Relaxed crystal structures

V2Mn4Al3 (I4/mmm), relaxed in r2SCAN:
{"group": "I4/mmm", "cell": {"a": 3.052, "c": 26.665}, "sites": [["Al", "2a", 0, 0, 0], ["Mn", "4e", 0, 0, 0.4436], ["Al", "4e", 0, 0, 0.1136], ["Mn", "4e", 0, 0, 0.3297], ["V", "4e", 0, 0, 0.2204]]}
